Relaxed structures: F-43m BN(110) on P-3m1 SrMg2N2(0001)

5 cells of BN(110) on 4 of SrMg2N2(0001), with [001] along [11-20]; the film is strained by −0.2% and −2.2% in the plane and +0.1% along its normal. The learned potential PET-MAD placed the film on the substrate, for up to three pairs of terminations. DFT then relaxed up to 6 Å on each side of the interface, with the rest of the substrate held and the rest of the film rigid, and the same atoms of each slab alone.

The strained slab of F-43m BN(110) alone (55 B and 55 N atoms), relaxed in r2SCAN+rVV10:
110
Lattice="3.6027 0 0 0 12.48 0 0 0 25.92" pbc="T T F"
N 1.21 1.885 6.571
N 1.211 4.38 6.57
N 1.211 6.877 6.57
N 1.21 9.373 6.571
N 1.21 11.869 6.571
B 1.885 0.637 6.787
B 1.886 3.133 6.786
B 1.886 5.629 6.787
B 1.885 8.125 6.787
B 1.886 10.621 6.787
N 2.979 0.636 7.824
B 0.255 1.884 7.798
N 2.98 3.132 7.824
B 0.255 4.38 7.797
N 2.98 5.627 7.824
B 0.255 6.876 7.797
N 2.979 8.123 7.824
B 0.255 9.372 7.798
N 2.98 10.62 7.825
B 0.255 11.868 7.798
B 2.059 0.636 9.143
N 1.161 1.884 9.13
B 2.059 3.132 9.142
N 1.161 4.38 9.131
B 2.059 5.628 9.142
N 1.16 6.876 9.131
B 2.059 8.124 9.143
N 1.161 9.372 9.131
B 2.059 10.62 9.143
N 1.161 11.868 9.131
N 2.966 0.635 10.404
B 0.267 1.883 10.403
N 2.966 3.131 10.404
B 0.267 4.379 10.403
N 2.966 5.627 10.404
B 0.267 6.875 10.403
N 2.966 8.123 10.404
B 0.267 9.371 10.403
N 2.966 10.619 10.404
B 0.267 11.867 10.403
B 2.068 0.635 11.682
N 1.165 1.883 11.682
B 2.068 3.131 11.682
N 1.165 4.379 11.682
B 2.068 5.627 11.682
N 1.165 6.875 11.682
B 2.068 8.123 11.682
N 1.165 9.371 11.682
B 2.068 10.619 11.682
N 1.165 11.867 11.682
N 2.966 0.635 12.961
B 0.267 1.883 12.96
N 2.966 3.131 12.961
B 0.267 4.379 12.96
N 2.966 5.627 12.961
B 0.267 6.875 12.96
N 2.966 8.123 12.961
B 0.267 9.371 12.96
N 2.966 10.619 12.961
B 0.267 11.867 12.96
B 2.068 0.635 14.239
N 1.165 1.883 14.239
B 2.068 3.131 14.239
N 1.165 4.379 14.239
B 2.068 5.627 14.239
N 1.165 6.875 14.239
B 2.068 8.123 14.239
N 1.165 9.371 14.239
B 2.068 10.619 14.239
N 1.165 11.867 14.239
N 2.966 0.635 15.517
B 0.267 1.883 15.517
N 2.966 3.131 15.517
B 0.267 4.379 15.517
N 2.966 5.627 15.517
B 0.267 6.875 15.517
N 2.966 8.123 15.517
B 0.267 9.371 15.517
N 2.966 10.619 15.517
B 0.267 11.867 15.517
B 2.065 0.636 16.77
N 1.163 1.884 16.788
B 2.065 3.132 16.77
N 1.163 4.38 16.788
B 2.065 5.628 16.77
N 1.163 6.876 16.788
B 2.065 8.124 16.77
N 1.163 9.372 16.788
B 2.065 10.62 16.77
N 1.163 11.868 16.788
N 2.984 0.636 18.092
B 0.262 1.884 18.11
N 2.984 3.132 18.092
B 0.262 4.38 18.11
N 2.984 5.628 18.092
B 0.262 6.876 18.11
N 2.984 8.124 18.092
B 0.262 9.372 18.11
N 2.984 10.62 18.092
B 0.262 11.868 18.11
B 1.879 0.636 19.12
B 1.879 3.132 19.12
B 1.879 5.628 19.12
B 1.879 8.124 19.12
B 1.879 10.62 19.12
N 1.21 1.884 19.349
N 1.21 4.38 19.349
N 1.21 6.876 19.349
N 1.21 9.372 19.349
N 1.21 11.868 19.349
